Relaxed surfaces of CaSb2O4 (P42/mbc)

Miller indices refer to the conventional cell with roughly a = 9.2 Å, c = 6.2 Å. A slab's termination, or an adsorbate's site, needn't be the most stable one. Unless it was free, the lattice is the bulk crystal's, which may come from another functional.

A (201) slab (12 Ca, 48 O and 24 Sb atoms), relaxed in r2SCAN with the first 36 atoms held:
84
Lattice="9.1661 0 0 0 15.4875 0 0 0 27.0796" pbc="T T F"
Sb 2.977 1.321 11.204
Sb 1.607 9.065 11.204
O 7.487 7.086 11.262
O 6.263 14.83 11.262
O 1.68 2.583 12.123
O 2.903 10.326 12.123
Sb 7.56 0.604 12.181
Sb 6.19 8.348 12.181
Ca 0 6.092 12.616
Ca 4.583 13.836 12.616
O 3.257 0.201 12.73
O 1.326 7.945 12.73
O 8.161 4.05 12.761
O 5.588 11.794 12.761
Sb 6.269 3.884 12.988
Sb 7.481 11.627 12.988
O 6.263 1.858 13.109
O 7.487 9.602 13.109
O 1.68 5.098 13.97
O 2.903 12.842 13.97
Sb 1.685 3.073 14.092
Sb 2.898 10.817 14.092
O 3.578 2.907 14.318
O 7.84 6.756 14.35
O 1.005 10.651 14.318
O 5.909 14.499 14.35
Ca 4.583 0.864 14.463
Ca 0 8.608 14.463
Sb 2.977 6.353 14.898
Sb 1.607 14.096 14.898
O 6.263 4.374 14.957
O 7.487 12.118 14.957
O 1.68 7.614 15.817
O 2.903 15.358 15.817
Sb 7.56 5.635 15.875
Sb 6.19 13.379 15.875
Sb 0.5 4.666 7.66
Sb 4.083 12.41 7.66
O 2.067 5.706 8.273
O 2.517 13.45 8.273
O 0.721 3.003 8.604
O 6.07 7.094 8.592
O 3.862 10.747 8.604
O 7.679 14.838 8.592
Ca 9.165 0.886 8.867
Ca 4.585 8.629 8.867
O 8.295 5.238 9.02
O 5.454 12.982 9.02
Sb 7.831 7.183 9.243
Sb 5.919 14.927 9.243
Sb 2.882 5.784 10.073
Sb 1.701 13.527 10.073
O 1.685 0.089 10.232
O 2.898 7.832 10.232
O 7.928 1.644 10.61
O 5.821 9.387 10.61
Ca 9.114 3.58 10.721
Ca 4.635 11.324 10.721
O 1.253 5.418 10.932
O 3.331 13.162 10.932
O 5.836 1.539 16.148
O 7.914 9.283 16.148
Ca 4.531 3.377 16.358
Ca 0.052 11.12 16.358
O 3.345 5.313 16.47
O 1.238 13.057 16.47
O 6.268 6.868 16.848
O 7.481 14.612 16.848
Sb 7.465 1.173 17.007
Sb 6.284 8.917 17.007
Sb 1.336 7.517 17.836
Sb 3.247 15.261 17.836
O 3.712 1.718 18.06
O 0.871 9.462 18.06
Ca 4.582 6.071 18.213
Ca 0.002 13.815 18.213
O 5.304 3.953 18.475
O 3.096 7.606 18.488
O 8.445 11.697 18.475
O 1.487 15.35 18.488
O 6.65 1.251 18.807
O 7.1 8.994 18.807
Sb 5.084 2.291 19.419
Sb 8.666 10.035 19.419

A (210) slab (12 Ca, 48 O and 24 Sb atoms), relaxed in r2SCAN with the first 48 atoms held:
84
Lattice="6.2419 0 0 0 20.4961 0 0 0 31.0366" pbc="T T F"
O 1.56 2.253 12.157
O 4.681 2.253 12.157
Sb 0 12.439 12.194
O 3.121 4.657 12.718
Sb 3.121 14.171 12.772
O 0 19.759 12.897
O 3.121 20.19 13.041
O 0 4.514 13.149
Sb 3.121 2.839 13.314
Ca 1.56 6.149 13.455
Ca 4.681 6.149 13.455
Sb 3.121 9.459 13.596
O 0 7.784 13.761
O 3.121 12.603 13.869
O 0 13.034 14.013
Sb 3.121 18.623 14.138
O 3.121 7.64 14.192
Sb 0 20.355 14.715
O 1.56 10.044 14.753
O 4.681 10.044 14.753
Sb 0 8.882 15.328
O 1.56 19.198 15.301
O 4.681 19.198 15.301
Ca 1.56 12.298 15.505
Ca 4.681 12.298 15.505
O 1.56 5.398 15.708
O 4.681 5.398 15.708
Sb 0 15.714 15.681
Sb 0 4.24 16.294
O 1.56 14.551 16.256
O 4.681 14.551 16.256
O 3.121 16.955 16.818
Sb 3.121 5.972 16.871
O 0 11.561 16.996
O 3.121 11.992 17.14
O 0 16.811 17.249
Sb 3.121 15.136 17.413
Ca 1.56 18.446 17.554
Ca 4.681 18.446 17.554
Sb 3.121 1.261 17.695
O 0 20.082 17.86
O 3.121 4.405 17.969
O 0 4.836 18.112
Sb 3.121 10.424 18.237
O 3.121 19.938 18.291
Sb 0 12.157 18.815
O 1.56 1.846 18.853
O 4.681 1.846 18.853
O 1.546 1.373 7.617
O 4.696 1.373 7.617
Sb 0 0.193 7.946
Sb 3.121 1.907 8.676
O 0 0.365 9.888
O 3.121 0.395 9.892
Ca 1.557 0.04 11.399
Ca 4.685 0.04 11.399
Sb 0 3.392 11.578
O 1.558 13.578 11.686
O 4.684 13.578 11.686
O 1.546 10.974 19.397
O 4.696 10.974 19.397
Sb 0 0.733 19.464
Ca 1.562 4.093 19.647
Ca 4.679 4.093 19.647
Sb 0 7.492 19.831
O 1.575 6.349 20.405
O 4.667 6.349 20.405
O 0 3.178 20.982
O 3.121 3.708 21.206
O 0 8.65 21.336
O 3.121 8.667 21.353
Sb 3.121 6.774 21.656
Ca 1.558 10.271 21.66
Ca 4.683 10.271 21.66
Sb 3.121 13.603 21.754
Sb 3.121 2.051 22.232
O 3.121 11.732 22.201
O 0 11.625 22.438
O 1.534 14.113 22.812
O 4.708 14.113 22.812
Sb 0 3.592 22.896
O 1.556 2.474 23.363
O 4.686 2.474 23.363
Sb 0 13.163 23.621
